Relaxed surfaces of K2NiP (Cmcm)

Miller indices refer to the conventional cell with roughly a = 9.8 Å, b = 7.4 Å, c = 5.6 Å. A slab's termination, or an adsorbate's site, needn't be the most stable one. Unless it was free, the lattice is the bulk crystal's, which may come from another functional.

A (100) slab (12 K, 6 Ni and 6 P atoms, net moment 6.4 μB), relaxed in r2SCAN:
24
Lattice="5.6408 0 0 0 7.3526 0 0 0 28.6636" pbc="T T F"
K 1.41 2.022 7.671
K 4.231 5.33 7.671
P 4.231 1.643 9.397
P 1.41 5.71 9.397
Ni 0 0 9.608
Ni 2.82 0 9.608
K 1.41 2.661 11.039
K 4.231 4.692 11.039
K 4.231 1.074 12.684
K 1.41 6.279 12.684
P 1.41 2.02 14.332
Ni 0 3.676 14.332
Ni 2.82 3.676 14.332
P 4.231 5.333 14.332
K 4.231 1.074 15.98
K 1.41 6.279 15.98
K 1.41 2.661 17.625
K 4.231 4.692 17.625
Ni 0 0 19.055
Ni 2.82 0 19.055
P 4.231 1.643 19.267
P 1.41 5.71 19.267
K 1.41 2.022 20.993
K 4.231 5.33 20.993
